Relaxed point defects in V12Al3C8 (P63/mcm)

Each is one defect in a periodic cell, named by the atoms that it adds and removes. Nearby atoms may have rearranged, and its site needn't be the most stable one. Unless it was free, the lattice is the bulk crystal's, which may come from another functional.

One interstitial H atom (Al18C48HV72), relaxed in r2SCAN with the lattice free:
139
Lattice="-7.5525 -4.3604 0 7.5525 -4.3604 0 0 0 22.5984" pbc="T T T"
V -0.89 -7.173 1.207
V -3.415 -5.898 1.215
V 1.623 -5.893 1.222
V -5.781 -4.349 1.207
V -0.732 -4.349 1.215
V 4.297 -4.349 1.222
V -3.415 -2.8 1.215
V 1.623 -2.806 1.222
V -0.89 -1.525 1.207
C 0.836 -7.256 2.396
C -1.682 -5.801 2.391
C 3.353 -5.802 2.393
C -4.198 -4.349 2.391
C 0.837 -4.349 2.393
C 5.87 -4.349 2.396
C -1.682 -2.897 2.391
C 3.353 -2.896 2.393
C 0.836 -1.443 2.396
V -0.003 -8.71 3.442
V -2.521 -4.349 3.429
V 2.514 -4.349 3.436
V -2.518 -7.254 3.507
V 2.515 -7.259 3.507
V -5.038 -5.8 3.507
V -0.006 -5.804 3.507
V 5.034 -5.805 3.507
V -0.006 -2.895 3.507
Al -0.832 -7.274 5.634
Al -3.349 -5.784 5.633
Al 1.685 -5.785 5.633
Al -5.898 -4.349 5.634
Al -0.864 -4.349 5.633
Al 4.172 -4.349 5.633
Al -3.349 -2.915 5.633
Al 1.685 -2.913 5.633
Al -0.832 -1.424 5.634
V -0.003 -8.71 7.834
V -2.521 -7.256 7.757
V 2.514 -7.256 7.757
V -5.038 -5.802 7.757
V -0.003 -5.803 7.757
V 5.032 -5.803 7.757
V -2.521 -4.349 7.834
V 2.514 -4.349 7.833
V -0.003 -2.896 7.757
C 0.835 -7.257 8.876
C -1.682 -5.802 8.876
C 3.353 -5.802 8.876
C -4.198 -4.349 8.876
C 0.837 -4.349 8.876
C 5.872 -4.349 8.876
C -1.682 -2.897 8.876
C 3.353 -2.897 8.876
C 0.835 -1.441 8.876
V -0.897 -7.161 10.051
V -3.415 -5.898 10.051
V 1.62 -5.898 10.051
V -5.768 -4.349 10.051
V -0.732 -4.349 10.051
V 4.302 -4.349 10.051
V -3.415 -2.8 10.051
V 1.62 -2.801 10.051
V -0.897 -1.537 10.051
C -2.521 -7.256 11.283
C 2.514 -7.256 11.283
C -5.038 -5.803 11.283
C -0.003 -5.803 11.283
C 5.032 -5.803 11.283
C -0.003 -2.896 11.283
V 0.891 -7.161 12.516
V -1.627 -5.898 12.516
V 3.408 -5.898 12.516
V -4.309 -4.349 12.516
V 0.726 -4.349 12.516
V 5.761 -4.349 12.516
V -1.627 -2.801 12.516
V 3.408 -2.8 12.516
V 0.891 -1.537 12.516
C -0.842 -7.257 13.691
C -3.359 -5.802 13.691
C 1.676 -5.802 13.691
C -5.878 -4.349 13.691
C -0.844 -4.349 13.691
C 4.192 -4.349 13.691
C -3.359 -2.897 13.691
C 1.676 -2.897 13.691
C -0.842 -1.441 13.691
V -0.003 -8.71 14.733
V -2.521 -4.349 14.734
V 2.514 -4.349 14.733
V -2.521 -7.256 14.81
V 2.514 -7.256 14.81
V -5.038 -5.803 14.81
V -0.003 -5.803 14.81
V 5.032 -5.802 14.81
V -0.003 -2.896 14.81
Al 0.826 -7.274 16.933
Al -1.692 -5.785 16.934
Al 3.342 -5.784 16.934
Al -4.179 -4.349 16.934
Al 0.858 -4.349 16.934
Al 5.892 -4.349 16.933
Al -1.692 -2.913 16.934
Al 3.342 -2.915 16.934
Al 0.826 -1.424 16.933
V -0.003 -8.71 19.125
V -2.521 -7.259 19.06
V 2.512 -7.254 19.06
V -5.041 -5.805 19.06
V 0 -5.804 19.06
V 5.031 -5.8 19.06
V -2.521 -4.349 19.131
V 2.514 -4.349 19.138
V 0 -2.895 19.06
C -0.843 -7.256 20.171
C -3.36 -5.802 20.173
C 1.676 -5.801 20.176
C -5.877 -4.349 20.171
C -0.843 -4.349 20.173
C 4.191 -4.349 20.176
C -3.36 -2.896 20.173
C 1.676 -2.897 20.176
C -0.843 -1.443 20.171
V -1.63 -5.893 21.345
V -4.303 -4.349 21.345
V -1.63 -2.806 21.345
V 0.884 -7.173 21.36
V 3.409 -5.898 21.351
V 0.725 -4.349 21.351
V 5.775 -4.349 21.36
V 3.409 -2.8 21.351
V 0.884 -1.525 21.36
H -0.003 -8.71 22.583
C -2.524 -7.254 22.583
C 2.518 -7.254 22.583
C -5.035 -5.805 22.583
C -0.003 -5.799 22.583
C 5.028 -5.805 22.583
C -0.003 -2.9 22.583

Cu in place of one V atom (Al18C48CuV71), relaxed in r2SCAN:
138
Lattice="-7.552 -4.3601 0 7.552 -4.3601 0 0 0 22.5972" pbc="T T T"
C 2.521 -7.262 -0.002
C 0 -5.813 0.011
C -0.006 -2.905 -0.002
C 5.036 -2.913 -0.002
C -2.517 -1.453 0.002
V -3.428 -5.912 1.209
V -5.752 -4.373 1.209
V 4.309 -4.361 1.24
V -3.412 -2.808 1.24
V 1.629 -2.795 1.209
V -0.896 -1.551 1.24
V -0.907 -7.153 1.255
V 1.613 -5.929 1.255
V -0.706 -4.358 1.255
C 0.858 -7.302 2.401
C -1.718 -5.812 2.401
C 3.346 -5.814 2.412
C -4.192 -4.366 2.402
C 5.878 -4.351 2.412
C 0.86 -4.326 2.401
C -1.673 -2.915 2.412
C 3.35 -2.907 2.402
C 0.842 -1.448 2.402
V 0.015 -8.71 3.43
V -2.516 -4.378 3.43
V 2.501 -4.353 3.43
V -2.522 -7.255 3.515
V -5.042 -2.917 3.515
V 0.013 -2.908 3.515
V -2.517 -1.453 3.522
V 2.517 -1.453 3.519
Cu 0 -5.813 3.649
Al -3.348 -5.793 5.642
Al -5.896 -4.363 5.642
Al 4.165 -4.365 5.648
Al -3.337 -2.931 5.648
Al 1.692 -2.924 5.642
Al -0.828 -1.425 5.648
Al -0.814 -7.266 5.661
Al 1.664 -5.792 5.661
Al -0.851 -4.383 5.661
V 0 -5.813 7.775
V -5.032 -2.909 7.772
V 0.001 -2.903 7.772
V 5.031 -2.908 7.772
V -2.517 -1.453 7.765
V 2.517 -1.453 7.767
V -7.55 -4.36 7.855
V -2.519 -4.362 7.855
V 2.516 -4.358 7.855
C 0.84 -7.268 8.893
C -1.68 -5.814 8.893
C 3.357 -5.813 8.891
C -4.194 -4.359 8.892
C 0.84 -4.359 8.893
C 5.874 -4.361 8.891
C -1.679 -2.907 8.891
C 3.356 -2.909 8.892
C 0.838 -1.453 8.892
V -0.894 -7.173 10.068
V -3.412 -5.909 10.068
V 1.624 -5.908 10.068
V -5.763 -4.36 10.068
V -0.73 -4.359 10.068
V 4.304 -4.361 10.066
V -3.41 -2.812 10.066
V 1.623 -2.811 10.068
V -0.894 -1.547 10.066
C 0 -5.813 11.299
C -5.034 -2.907 11.3
C 0 -2.906 11.3
C 5.034 -2.907 11.3
C -2.517 -1.453 11.299
C 2.517 -1.453 11.301
V 0.894 -7.172 12.532
V -1.623 -5.909 12.532
V 3.412 -5.908 12.531
V -4.306 -4.36 12.532
V 0.729 -4.36 12.532
V 5.764 -4.361 12.531
V -1.624 -2.811 12.531
V 3.412 -2.811 12.532
V 0.894 -1.549 12.532
C -0.839 -7.268 13.706
C -3.356 -5.813 13.706
C 1.679 -5.813 13.706
C -5.875 -4.36 13.706
C -0.84 -4.36 13.706
C 4.195 -4.36 13.706
C -3.356 -2.907 13.706
C 1.679 -2.907 13.706
C -0.839 -1.453 13.706
V -2.517 -4.36 14.746
V 2.517 -4.36 14.746
V 0 0 14.746
V 0 -5.813 14.827
V -5.035 -2.906 14.828
V 0 -2.907 14.828
V 5.035 -2.907 14.828
V -2.517 -1.453 14.828
V 2.517 -1.453 14.828
Al 0.826 -7.288 16.947
Al -1.69 -5.792 16.947
Al 3.344 -5.792 16.947
Al -4.171 -4.359 16.947
Al 0.863 -4.361 16.947
Al 5.898 -4.36 16.947
Al -1.691 -2.928 16.947
Al 3.345 -2.928 16.947
Al 0.826 -1.433 16.947
V 2.517 -7.264 19.067
V 0 -5.813 19.068
V -2.515 -4.359 19.148
V 2.517 -4.363 19.148
V 7.55 -4.358 19.148
V -0.002 -2.908 19.067
V 5.037 -2.908 19.067
V -2.517 -1.453 19.067
V 2.517 -1.453 19.066
C -0.837 -7.267 20.191
C -3.355 -5.813 20.187
C 1.678 -5.811 20.191
C -5.875 -4.359 20.187
C -0.841 -4.362 20.191
C 4.197 -4.36 20.188
C -3.357 -2.906 20.188
C 1.678 -2.908 20.187
C -0.839 -1.454 20.188
V 0.897 -7.168 21.363
V -1.622 -5.913 21.363
V 3.412 -5.908 21.366
V -4.304 -4.359 21.358
V 0.725 -4.359 21.363
V 5.764 -4.361 21.366
V -1.624 -2.811 21.366
V 3.411 -2.813 21.358
V 0.893 -1.548 21.358
C 2.517 -1.453 22.579

Cu in place of one Al atom (Al17C48CuV72), relaxed in r2SCAN:
138
Lattice="-7.552 -4.3601 0 7.552 -4.3601 0 0 0 22.5972" pbc="T T T"
C -5.032 -5.812 0
C 0.002 -5.811 0
C 5.035 -5.81 0.002
C -5.032 -2.904 0
C 0.002 -2.905 0
C 5.035 -2.907 0.002
V -0.892 -7.17 1.235
V -3.408 -5.908 1.236
V 1.627 -5.904 1.234
V -5.761 -4.358 1.23
V -0.727 -4.358 1.233
V 4.306 -4.358 1.244
V -3.408 -2.809 1.236
V 1.627 -2.813 1.234
V -0.892 -1.547 1.235
C 0.839 -7.263 2.406
C -1.677 -5.812 2.409
C 3.358 -5.813 2.42
C -4.19 -4.358 2.406
C 0.846 -4.358 2.407
C 5.88 -4.358 2.419
C -1.677 -2.905 2.409
C 3.358 -2.904 2.42
C 0.839 -1.454 2.406
V -7.543 -4.359 3.433
V -2.513 -4.358 3.445
V -2.511 -7.26 3.541
V -5.036 -5.805 3.518
V 0.002 -5.807 3.524
V 2.518 -4.358 3.456
V -5.036 -2.912 3.518
V 0.002 -2.91 3.524
V -2.511 -1.457 3.541
Al -0.74 -7.321 5.65
Al -3.402 -5.76 5.65
Al -0.869 -4.359 5.65
Al 4.18 -4.359 5.65
Al 1.696 -2.87 5.65
Al -0.741 -1.398 5.65
Al 1.696 -5.849 5.65
Cu -5.907 -4.359 5.65
Al -3.401 -2.958 5.65
V -2.513 -7.261 7.759
V -5.038 -5.806 7.782
V 0 -5.808 7.776
V 2.516 -4.36 7.843
V -5.038 -2.913 7.782
V 0 -2.912 7.776
V -2.513 -1.458 7.759
V -7.544 -4.36 7.867
V -2.515 -4.36 7.855
C 0.837 -7.264 8.894
C -1.679 -5.813 8.891
C 3.356 -5.814 8.88
C -4.191 -4.36 8.894
C 0.844 -4.36 8.893
C 5.878 -4.36 8.88
C -1.679 -2.906 8.891
C 3.356 -2.905 8.88
C 0.837 -1.455 8.894
V -0.893 -7.172 10.065
V -3.41 -5.909 10.064
V 1.626 -5.906 10.066
V -5.763 -4.36 10.07
V -0.728 -4.36 10.067
V 4.305 -4.36 10.056
V -3.41 -2.81 10.064
V 1.626 -2.814 10.066
V -0.894 -1.548 10.065
C 0.001 -5.813 11.3
C 5.034 -5.811 11.298
C -5.033 -2.906 11.3
C 0.001 -2.907 11.3
C 5.034 -2.908 11.298
C 2.519 -1.454 11.3
V 0.894 -7.171 12.533
V -1.623 -5.909 12.532
V 3.412 -5.909 12.532
V -4.305 -4.36 12.533
V 0.73 -4.36 12.533
V 5.763 -4.36 12.53
V -1.623 -2.811 12.532
V 3.412 -2.811 12.532
V 0.894 -1.549 12.533
C -0.838 -7.268 13.706
C -3.355 -5.812 13.706
C 1.679 -5.812 13.707
C -5.874 -4.36 13.707
C -0.84 -4.36 13.707
C 4.195 -4.36 13.706
C -3.356 -2.907 13.706
C 1.679 -2.907 13.707
C -0.838 -1.452 13.706
V -2.517 -4.36 14.746
V 2.518 -4.36 14.747
V 0 0 14.746
V 0 -5.813 14.828
V -5.034 -2.906 14.828
V 0 -2.906 14.828
V 5.035 -2.907 14.827
V -2.517 -1.453 14.827
V 2.518 -1.453 14.828
Al 0.827 -7.287 16.949
Al -1.69 -5.791 16.949
Al 3.345 -5.791 16.949
Al -4.17 -4.359 16.948
Al 0.865 -4.359 16.948
Al 5.9 -4.359 16.948
Al -1.69 -2.927 16.949
Al 3.345 -2.927 16.949
Al 0.828 -1.431 16.949
V -2.515 -7.265 19.07
V -5.033 -5.812 19.069
V 0.002 -5.812 19.069
V 5.037 -5.811 19.07
V -5.033 -2.905 19.069
V 0.002 -2.905 19.069
V -7.55 -4.358 19.151
V -2.515 -4.358 19.151
V 2.519 -4.358 19.15
C -0.837 -7.266 20.191
C -3.354 -5.811 20.191
C 1.681 -5.811 20.19
C -5.873 -4.358 20.19
C -0.838 -4.358 20.19
C 4.197 -4.358 20.191
C -3.354 -2.906 20.191
C 1.681 -2.906 20.19
C -0.837 -1.45 20.191
V 0.896 -7.17 21.365
V -1.621 -5.908 21.366
V 3.414 -5.907 21.365
V -4.303 -4.358 21.364
V 0.731 -4.358 21.364
V 5.764 -4.358 21.367
V -1.621 -2.809 21.366
V 3.414 -2.81 21.365
V 0.896 -1.547 21.364

Cu in place of one C atom (Al18C47CuV72), relaxed in r2SCAN:
138
Lattice="-7.552 -4.3601 0 7.552 -4.3601 0 0 0 22.5972" pbc="T T T"
C -2.515 -7.266 0
C 2.515 -7.266 0
Cu 0 -5.813 0
C 0 -2.909 0
C -2.517 -1.453 0.006
V -3.402 -5.915 1.232
V 4.279 -4.371 1.249
V -5.763 -4.349 1.232
V -3.389 -2.83 1.249
V 1.613 -2.816 1.232
V -0.89 -1.52 1.249
V -0.964 -7.299 1.37
V 1.769 -5.906 1.37
V -0.805 -4.235 1.37
C 0.842 -7.271 2.437
C -1.683 -5.814 2.437
C -4.194 -4.366 2.421
C 0.841 -4.356 2.437
C 3.35 -2.906 2.421
C 0.843 -1.449 2.421
C 3.38 -5.827 2.475
C 5.85 -4.373 2.475
C -1.678 -2.88 2.475
V 0 -5.813 3.547
V -2.533 -4.364 3.495
V 2.522 -4.344 3.495
V 2.517 -1.453 3.536
V 0.012 -0.012 3.495
V -5.028 -2.929 3.576
V 0.016 -2.89 3.576
V 5.012 -2.901 3.576
V -2.517 -1.453 3.567
Al -0.826 -7.285 5.671
Al -3.354 -5.786 5.673
Al 1.688 -5.793 5.671
Al -5.898 -4.372 5.673
Al -0.862 -4.362 5.671
Al 4.168 -4.362 5.681
Al -3.342 -2.93 5.681
Al 1.701 -2.922 5.673
Al -0.827 -1.429 5.681
V 0 -5.813 7.779
V -5.035 -2.908 7.779
V 0.001 -2.907 7.779
V 5.034 -2.906 7.779
V -2.517 -1.453 7.782
V 2.517 -1.453 7.783
V -2.517 -4.36 7.863
V 2.517 -4.36 7.863
V 0 0 7.863
C 0.839 -7.267 8.899
C -1.679 -5.813 8.899
C 3.355 -5.813 8.899
C -4.195 -4.36 8.9
C 0.84 -4.36 8.899
C 5.874 -4.359 8.899
C -1.678 -2.908 8.899
C 3.356 -2.908 8.9
C 0.838 -1.453 8.9
V -0.893 -7.173 10.071
V -3.41 -5.907 10.072
V 1.624 -5.907 10.071
V -5.766 -4.36 10.072
V -0.731 -4.36 10.071
V 4.304 -4.36 10.071
V -3.411 -2.813 10.071
V 1.624 -2.813 10.072
V -0.893 -1.547 10.071
C 0 -5.813 11.299
C -5.035 -2.907 11.299
C 0 -2.907 11.299
C 5.035 -2.907 11.299
C -2.517 -1.453 11.299
C 2.517 -1.453 11.299
V 0.893 -7.173 12.526
V -1.624 -5.907 12.526
V 3.41 -5.907 12.526
V -4.304 -4.36 12.526
V 0.731 -4.36 12.526
V 5.766 -4.36 12.526
V -1.624 -2.813 12.526
V 3.411 -2.813 12.526
V 0.893 -1.547 12.526
C -0.839 -7.267 13.698
C -3.355 -5.813 13.698
C 1.679 -5.813 13.698
C -5.874 -4.359 13.698
C -0.84 -4.36 13.698
C 4.195 -4.36 13.697
C -3.356 -2.908 13.697
C 1.678 -2.908 13.698
C -0.838 -1.453 13.697
V -2.517 -4.36 14.734
V 2.517 -4.36 14.734
V 0 0 14.734
V 0 -5.813 14.818
V -5.034 -2.906 14.818
V -0.001 -2.907 14.818
V 5.035 -2.908 14.818
V -2.517 -1.453 14.814
V 2.517 -1.453 14.815
Al 0.826 -7.285 16.927
Al -1.688 -5.793 16.927
Al 3.354 -5.786 16.924
Al -4.168 -4.362 16.916
Al 0.862 -4.362 16.927
Al 5.898 -4.372 16.924
Al -1.701 -2.922 16.924
Al 3.342 -2.93 16.916
Al 0.827 -1.429 16.916
V 0 -5.813 19.05
V -5.012 -2.901 19.021
V -0.016 -2.89 19.021
V 5.028 -2.929 19.021
V 2.517 -1.453 19.03
V 2.533 -4.364 19.102
V -2.522 -4.344 19.102
V -2.517 -1.453 19.061
V -0.012 -0.012 19.102
C -3.38 -5.827 20.122
C -5.85 -4.373 20.122
C 1.678 -2.88 20.122
C -0.842 -7.271 20.16
C 1.683 -5.814 20.16
C -0.841 -4.356 20.16
C 4.194 -4.366 20.176
C -3.35 -2.906 20.176
C -0.843 -1.449 20.176
V 0.964 -7.299 21.227
V -1.769 -5.906 21.227
V 0.805 -4.235 21.227
V -4.279 -4.371 21.348
V 3.389 -2.83 21.348
V 0.89 -1.52 21.348
V 3.402 -5.915 21.366
V 5.763 -4.349 21.366
V -1.613 -2.816 21.366
C 2.517 -1.453 22.591

One interstitial He atom (Al18C48HeV72), relaxed in r2SCAN with the lattice free:
139
Lattice="7.5677 4.3664 0.0001 0 8.7328 0 0.0003 0 22.6138" pbc="T T T"
C 2.515 1.456 0.007
C 5.039 2.907 0.005
C 5.039 5.826 0.005
C 2.515 7.276 0.007
C 7.567 7.274 0.005
C 7.567 10.191 0.005
V 1.608 2.818 1.248
V 4.313 4.366 1.242
V 1.608 5.915 1.248
V 6.665 5.915 1.242
V 1.785 8.733 1.241
V 6.665 11.551 1.242
V 4.121 7.115 1.297
V 6.867 8.733 1.257
V 4.121 10.35 1.297
C 0.831 1.455 2.421
C 3.346 2.929 2.441
C 0.84 4.366 2.431
C 5.882 4.366 2.42
C 3.346 5.804 2.441
C 0.831 7.278 2.421
C 5.88 7.277 2.419
C 3.362 8.733 2.409
C 5.88 10.188 2.419
V 2.507 1.451 3.545
V 5.047 2.914 3.547
V 2.517 4.366 3.479
V 7.562 4.366 3.46
V 5.047 5.818 3.547
V 2.507 7.282 3.545
V 7.556 7.274 3.543
V 5.034 8.733 3.459
V 7.556 10.191 3.543
Al 1.682 2.928 5.669
Al 4.177 4.366 5.669
Al 1.682 5.805 5.669
Al 6.731 5.8 5.668
Al 4.209 7.298 5.665
Al 1.65 8.733 5.668
Al 6.693 8.733 5.665
Al 4.209 10.167 5.665
Al 6.731 11.665 5.668
V 2.515 1.456 7.789
V 5.037 2.911 7.789
V 5.037 5.822 7.789
V 2.515 7.277 7.789
V 7.559 7.278 7.789
V 7.559 10.188 7.789
V 2.514 4.366 7.868
V 7.56 4.366 7.868
V 5.037 8.733 7.868
C 0.833 1.454 8.906
C 3.355 2.912 8.907
C 0.834 4.366 8.906
C 5.88 4.366 8.906
C 3.355 5.821 8.907
C 0.833 7.278 8.906
C 5.878 7.278 8.907
C 3.357 8.733 8.906
C 5.878 10.187 8.907
V 1.618 2.815 10.08
V 4.308 4.366 10.08
V 1.618 5.918 10.08
V 6.663 5.918 10.08
V 4.141 7.181 10.081
V 1.786 8.733 10.08
V 6.831 8.733 10.081
V 4.141 10.285 10.081
V 6.663 11.547 10.08
C 2.515 1.456 11.312
C 5.038 2.911 11.312
C 5.038 5.822 11.312
C 2.515 7.277 11.312
C 7.56 7.277 11.312
C 7.56 10.188 11.312
V 0.889 1.552 12.543
V 3.412 2.814 12.543
V 0.722 4.366 12.544
V 5.767 4.366 12.544
V 3.412 5.918 12.543
V 0.889 7.181 12.543
V 5.935 7.181 12.543
V 3.244 8.733 12.543
V 5.935 10.285 12.543
C 1.675 2.912 13.717
C 4.196 4.366 13.718
C 1.675 5.821 13.717
C 6.72 5.821 13.717
C 4.197 7.279 13.717
C 1.673 8.733 13.717
C 6.718 8.733 13.718
C 4.197 10.187 13.717
C 6.72 11.645 13.717
V 2.515 1.455 14.835
V 5.038 2.91 14.835
V 2.516 4.366 14.756
V 7.56 4.366 14.757
V 5.038 5.822 14.835
V 2.515 7.278 14.835
V 7.56 7.277 14.835
V 5.038 8.733 14.756
V 7.56 10.188 14.835
Al 0.824 1.44 16.955
Al 3.343 2.931 16.956
Al 0.858 4.366 16.956
Al 5.895 4.366 16.952
Al 3.343 5.802 16.956
Al 0.824 7.293 16.955
Al 5.869 7.299 16.959
Al 3.382 8.733 16.959
Al 5.869 10.166 16.959
V 2.516 1.461 19.083
V 5.031 2.911 19.078
V 7.555 4.366 19.143
V 5.031 5.822 19.078
V 2.516 7.271 19.083
V 7.566 7.285 19.078
V 7.566 10.181 19.078
V 2.517 4.366 19.166
V 5.04 8.733 19.166
C 1.677 2.912 20.204
C 4.196 4.366 20.204
C 1.677 5.821 20.204
C 6.725 5.813 20.189
C 4.203 7.278 20.209
C 1.623 8.733 20.163
C 6.722 8.733 20.211
C 4.203 10.187 20.209
C 6.725 11.653 20.189
V 3.168 8.733 21.311
V 0.893 1.552 21.378
V 3.412 2.814 21.383
V 0.729 4.366 21.382
V 5.763 4.366 21.381
V 3.412 5.919 21.383
V 5.982 7.133 21.358
V 0.893 7.18 21.378
V 5.982 10.332 21.358
He 4.551 8.733 22.487

One interstitial Ni atom (Al18C48NiV72), relaxed in r2SCAN with the lattice free:
139
Lattice="-0.002 -8.7479 0 7.5769 -4.3723 0 0 0 22.5968" pbc="T T T"
V 6.676 -11.562 1.218
V 4.156 -10.304 1.215
V 6.847 -8.751 1.215
V 1.805 -8.741 1.195
V 4.152 -7.189 1.221
V 1.627 -5.927 1.219
V 6.669 -5.933 1.195
V 4.321 -4.372 1.219
V 1.636 -2.831 1.185
C 0.84 -1.452 2.323
C 5.892 -10.203 2.391
C 3.376 -8.749 2.388
C 0.839 -7.286 2.388
C 5.89 -7.297 2.388
C 3.368 -5.832 2.404
C 0.842 -4.378 2.386
C 5.892 -4.368 2.388
C 3.372 -2.917 2.386
V 5.06 -8.761 3.447
V 2.522 -4.366 3.431
V 0.017 -0.028 3.381
V 5.054 -11.649 3.527
V 7.563 -10.2 3.527
V 2.52 -7.301 3.515
V 5.064 -5.832 3.515
V 0.024 -2.878 3.453
V 2.482 -1.459 3.453
Al 6.938 -12.015 5.638
Al 3.795 -10.19 5.638
Ni 5.887 -10.194 5.638
Al 1.658 -8.768 5.638
Al 6.929 -8.381 5.638
Al 4.219 -7.306 5.638
Al 1.705 -5.817 5.638
Al 6.767 -5.819 5.638
Al 4.187 -4.384 5.638
Al 1.695 -2.934 5.638
V 5.054 -11.649 7.748
V 7.563 -10.2 7.748
V 5.06 -8.761 7.828
V 2.52 -7.301 7.761
V 5.064 -5.832 7.761
V 2.522 -4.366 7.844
V 0.024 -2.878 7.823
V 2.482 -1.459 7.823
V 0.017 -0.028 7.894
C 5.892 -10.203 8.885
C 3.376 -8.749 8.887
C 0.839 -7.286 8.887
C 5.89 -7.297 8.887
C 3.368 -5.832 8.871
C 0.842 -4.378 8.889
C 5.892 -4.368 8.887
C 3.372 -2.917 8.889
C 0.84 -1.452 8.953
V 6.676 -11.562 10.057
V 4.156 -10.304 10.06
V 6.847 -8.751 10.06
V 1.805 -8.741 10.08
V 4.152 -7.189 10.054
V 1.627 -5.927 10.057
V 6.669 -5.933 10.08
V 4.321 -4.372 10.057
V 1.636 -2.831 10.09
C 2.531 -10.204 11.304
C 2.53 -7.283 11.297
C 7.573 -7.293 11.304
C 0.001 -5.834 11.293
C 5.045 -5.832 11.297
C 5.054 -2.917 11.293
V 5.951 -10.305 12.526
V 3.255 -8.746 12.53
V 0.9 -7.191 12.526
V 5.948 -7.191 12.53
V 3.424 -5.928 12.526
V 0.729 -4.376 12.529
V 5.779 -4.374 12.526
V 3.427 -2.818 12.529
V 0.9 -1.556 12.533
C 6.736 -11.665 13.698
C 4.211 -10.204 13.7
C 1.682 -8.748 13.701
C 6.733 -8.748 13.7
C 4.209 -7.289 13.701
C 1.684 -5.831 13.701
C 6.736 -5.83 13.701
C 4.209 -4.373 13.701
C 1.686 -2.918 13.703
V 5.051 -8.747 14.737
V 2.527 -4.375 14.737
V 0.001 -0.001 14.736
V 2.526 -7.29 14.817
V 0 -5.833 14.817
V 5.052 -5.831 14.817
V 0 -2.917 14.818
V 5.054 -2.915 14.817
V 2.528 -1.458 14.818
Al 5.881 -10.185 16.936
Al 3.391 -8.748 16.936
Al 0.83 -7.311 16.936
Al 5.882 -7.31 16.936
Al 3.356 -5.811 16.936
Al 0.867 -4.376 16.936
Al 5.919 -4.373 16.936
Al 3.358 -2.938 16.936
Al 0.832 -1.438 16.936
V 5.051 -8.747 19.136
V 2.525 -7.29 19.055
V 0 -5.833 19.056
V 5.052 -5.831 19.055
V 2.527 -4.375 19.136
V 0 -2.917 19.054
V 5.054 -2.915 19.056
V 2.528 -1.458 19.054
V 0.001 -0.001 19.136
C 6.736 -11.665 20.174
C 4.211 -10.204 20.172
C 1.682 -8.748 20.171
C 6.733 -8.748 20.172
C 4.209 -7.289 20.171
C 1.684 -5.831 20.171
C 6.736 -5.83 20.171
C 4.209 -4.373 20.171
C 1.686 -2.918 20.169
V 5.951 -10.305 21.346
V 3.255 -8.746 21.342
V 0.9 -7.191 21.346
V 5.948 -7.191 21.342
V 3.424 -5.928 21.346
V 0.729 -4.376 21.343
V 5.779 -4.374 21.346
V 3.427 -2.818 21.343
V 0.9 -1.556 21.339
C 2.531 -10.204 22.569
C 2.53 -7.283 22.575
C 7.573 -7.293 22.569
C 0.001 -5.834 22.579
C 5.045 -5.832 22.575
C 5.054 -2.917 22.579
